Relaxed structures from a DFT study of the aqueous cleavage of the Si-N bond of Si(NHSiH3)(OH)2-NHSiH3 (a cluster model of silicon nitride) by acid hydrolysis with H3O⁺; 3 further explicit waters

They can include metastable forms and fragments. Learned potentials proposed many of the starting structures.

The reactants' complex (19 H, 2 N, 6 O and 3 Si atoms, charge +1, singlet), relaxed in B3LYP-D4 in a continuum of water:
30
pbc="F F F"
O -0.87 -0.21 -1.487
Si -1.146 0.181 0.057
O -0.891 -0.931 1.197
N -2.695 0.825 0.236
Si -3.732 0.897 1.634
N 0.103 1.506 0.391
Si 0.239 2.886 -0.807
O 1.445 -2.185 1.317
O 1.63 -0.889 -2.106
O 1.508 -3.458 -1.064
O 2.525 0.084 0.284
H 0.046 -0.465 -1.794
H -0.02 -1.412 1.293
H -3.095 1.224 -0.617
H -2.886 0.952 2.849
H -4.568 2.117 1.533
H -4.629 -0.283 1.736
H 1.053 1.05 0.456
H 1.003 2.35 -1.946
H -1.138 3.265 -1.174
H 0.953 3.97 -0.107
H 1.671 -2.736 2.082
H 1.473 -2.775 0.516
H -0.069 1.884 1.335
H 2.025 -0.579 -2.935
H 2.136 -0.461 -1.373
H 0.66 -3.863 -1.305
H 1.547 -2.619 -1.579
H 2.334 -0.736 0.8
H 3.388 0.411 0.581

The products' complex (19 H, 2 N, 6 O and 3 Si atoms, charge +1, singlet), relaxed in B3LYP-D4 in a continuum of water:
30
pbc="F F F"
O 2.993 0.034 -1.214
Si 1.504 0.57 -0.776
O 0.557 -0.235 -1.855
N 1.294 2.259 -0.821
Si 0.917 3.363 0.468
N -1.696 0.193 1.144
Si -2.344 -1.434 1.68
O 1.13 0.172 0.774
O -2.069 0.509 -1.663
O 0.452 -2.973 -1.23
O 1.232 -2.414 1.338
H 3.763 0.391 -0.746
H -0.398 0.021 -1.872
H 1.418 2.697 -1.735
H 1.947 3.343 1.538
H 0.852 4.722 -0.119
H -0.387 3.043 1.103
H -1.971 0.411 0.158
H -1.76 -1.687 3.009
H -3.81 -1.282 1.717
H -1.891 -2.386 0.652
H 1.079 -3.466 -1.781
H -2.02 0.974 1.731
H -0.649 0.225 1.148
H -2.274 1.39 -2.017
H -2.719 -0.087 -2.069
H 0.995 -2.748 0.436
H 0.489 -2.05 -1.566
H 2.115 -2.769 1.521
H 1.248 -0.785 1.049

An intermediate (19 H, 2 N, 6 O and 3 Si atoms, charge +1, singlet), relaxed in B3LYP-D4 in a continuum of water:
30
pbc="F F F"
O -1.579 0.946 -0.55
Si -0.449 -0.191 -0.943
O -0.593 -1.063 -2.344
N -1.443 -1.645 -0.064
Si -0.491 -3.117 0.389
N 0.56 1.261 -1.859
Si 0.683 2.816 -0.933
O 3.128 0.774 -0.283
O 0.791 -0.482 0.115
O 0.155 0.164 2.776
O -2.457 0.325 1.958
H -2.057 0.824 0.306
H -0.177 -0.745 -3.157
H -2.218 -1.904 -0.686
H -1.455 -4.237 0.479
H 0.127 -2.863 1.702
H 0.503 -3.379 -0.667
H 0.095 1.46 -2.754
H -0.519 3.606 -1.256
H 0.781 2.51 0.504
H 1.896 3.514 -1.409
H -1.586 0.343 2.426
H 3.501 1.154 0.529
H 3.831 0.211 -0.642
H -1.908 -1.271 0.778
H 1.679 -0.06 -0.014
H 0.32 -0.609 3.338
H 0.461 -0.106 1.881
H 1.499 0.933 -2.119
H -3.077 0.834 2.501

An intermediate (19 H, 2 N, 6 O and 3 Si atoms, charge +1, singlet), relaxed in B3LYP-D4 in a continuum of water:
30
pbc="F F F"
O 1.852 -0.614 -0.387
Si 0.553 0.386 -0.169
O -0.558 -0.818 -1.107
N 1.766 1.595 0.787
Si 2.945 0.833 1.939
N -0.506 0.214 1.196
Si -1.297 -1.273 1.661
O -2.826 0.045 -1.94
O -2.916 1.681 0.241
O 0.272 1.616 -1.248
O 1.006 -2.672 -2.135
H 1.753 -1.419 -0.932
H -0.141 -1.547 -1.641
H 2.292 2.105 0.065
H 3.302 1.875 2.927
H 4.126 0.423 1.161
H 2.268 -0.297 2.601
H -0.318 0.816 1.998
H -1.565 -1.168 3.117
H -0.445 -2.462 1.413
H -2.587 -1.466 0.957
H -0.34 1.439 -1.976
H -1.452 -0.521 -1.507
H -2.77 0.543 -2.771
H -2.71 2.612 0.067
H -2.97 0.724 -1.231
H -2.088 1.305 0.617
H 0.853 -3.599 -1.892
H 1.22 2.329 1.257
H 1.279 -2.684 -3.067

An intermediate (19 H, 2 N, 6 O and 3 Si atoms, charge +1, singlet), relaxed in B3LYP-D4 in a continuum of water:
30
pbc="F F F"
O 2.355 -1.187 -0.087
Si 0.844 -0.479 -0.11
O 0.003 -1.773 -0.922
N 1.76 1.076 0.811
Si 2.854 2.088 -0.212
N -0.241 -0.645 1.274
Si -0.745 -2.239 1.826
O -2.568 -1.152 -1.597
O -2.524 0.514 0.332
O 0.497 0.686 -1.282
O -1.372 2.608 -0.587
H 2.4 -2.09 -0.433
H 0.462 -2.221 -1.646
H 1.043 1.69 1.216
H 3.457 1.253 -1.265
H 3.908 2.625 0.679
H 2.043 3.188 -0.767
H -0.034 -0.039 2.069
H 0.327 -3.255 1.696
H -1.95 -2.705 1.104
H -1.084 -2.088 3.264
H 0.054 0.327 -2.066
H -3.162 -1.907 -1.461
H -1.652 -1.494 -1.418
H -2.194 1.412 -0.047
H -2.684 -0.118 -0.471
H -1.694 0.107 0.775
H -0.609 2.085 -0.929
H 2.273 0.699 1.617
H -1.767 3.036 -1.363

An intermediate (19 H, 2 N, 6 O and 3 Si atoms, charge +1, singlet), relaxed in B3LYP-D4 in a continuum of water:
30
pbc="F F F"
O 0.689 -1.863 -0.321
Si -0.284 -0.53 -0.42
O -1.932 -0.707 -0.353
N 0.371 1.063 -0.635
Si 1.601 1.784 0.375
N -0.387 -0.865 -2.349
Si 1.16 -1.33 -3.18
O -2.011 2.656 0.193
O -1.876 1.282 2.542
O -0.143 -0.264 1.446
O 1.067 -2.381 2.44
H 0.984 -2.18 0.554
H -2.357 -0.597 0.509
H 0.404 1.417 -1.592
H 2.281 2.807 -0.459
H 2.605 0.792 0.832
H 1.028 2.455 1.566
H -1.072 -1.622 -2.478
H 2.255 -0.558 -2.565
H 1.001 -0.96 -4.603
H 1.326 -2.785 -3.031
H -0.822 -0.058 -2.815
H -1.762 3.592 0.238
H -1.22 2.2 -0.172
H -2.724 0.851 2.73
H -2.041 1.866 1.756
H 1.884 -2.264 2.951
H 0.22 -0.998 2.013
H -0.83 0.3 1.952
H 0.584 -3.102 2.874

An intermediate (19 H, 2 N, 6 O and 3 Si atoms, charge +1, singlet), relaxed in B3LYP-D4 in a continuum of water:
30
pbc="F F F"
O 1.293 -2.21 -0.585
Si 0.435 -0.858 -0.115
O -1.252 -0.936 -0.062
N 1.226 0.719 -0.045
Si 2.632 0.964 0.986
N 0.117 -0.595 -2.099
Si -1.061 -1.718 -2.886
O -0.735 2.267 1.057
O -2.672 1.407 -0.385
O 0.653 -1.041 1.606
O -0.784 0.733 3.091
H 1.725 -2.698 0.131
H -1.603 -1.146 0.817
H 1.356 1.187 -0.943
H 2.236 1.349 2.359
H 3.395 2.085 0.382
H 3.511 -0.229 1.048
H -0.206 0.368 -2.258
H -1.018 -3.028 -2.213
H -0.649 -1.858 -4.301
H -2.392 -1.088 -2.801
H 1.029 -0.649 -2.566
H -0.832 1.757 1.952
H 0.035 1.769 0.599
H -2.687 1.752 -1.292
H -1.563 2.042 0.488
H -0.226 0.03 2.662
H 0.582 -1.934 1.972
H -2.274 0.506 -0.447
H -0.268 1.053 3.848
